Relaxed crystal structures

AgPS (I-4), relaxed in r2SCAN+rVV10:
{"group": "I-4", "cell": {"a": 9.828, "c": 5.693}, "sites": [["Ag", "8g", 0.1238, 0.1791, 0.4674], ["P", "8g", 0.056, 0.1408, 0.0667], ["S", "8g", 0.1142, 0.2979, 0.8539]]}

Na2AgAl3(P2S6)3 (C2), relaxed in r2SCAN+rVV10:
{"group": "C2", "cell": {"a": 18.138, "b": 10.482, "c": 6.773, "beta": 106.71}, "sites": [["Ag", "2a", 0, 0.0001, 0], ["Na", "4c", 0.3333, 0, 0.0004], ["Al", "2a", 0, 0.6673, 0], ["Al", "4c", 0.3339, 0.6656, 0.0001], ["P", "4c", 0.0182, 0.333, 0.1689], ["P", "4c", 0.3519, 0.3335, 0.169], ["P", "4c", 0.6848, 0.3339, 0.1687], ["S", "4c", 0.0694, 0.5056, 0.2514], ["S", "4c", 0.4037, 0.5058, 0.2511], ["S", "4c", 0.7358, 0.5064, 0.2512], ["S", "4c", 0.0745, 0.683, 0.7516], ["S", "4c", 0.4089, 0.6813, 0.7523], ["S", "4c", 0.7417, 0.6832, 0.7515], ["S", "4c", 0.0852, 0.8126, 0.2483], ["S", "4c", 0.4191, 0.8102, 0.2492], ["S", "4c", 0.7527, 0.8109, 0.2493]]}
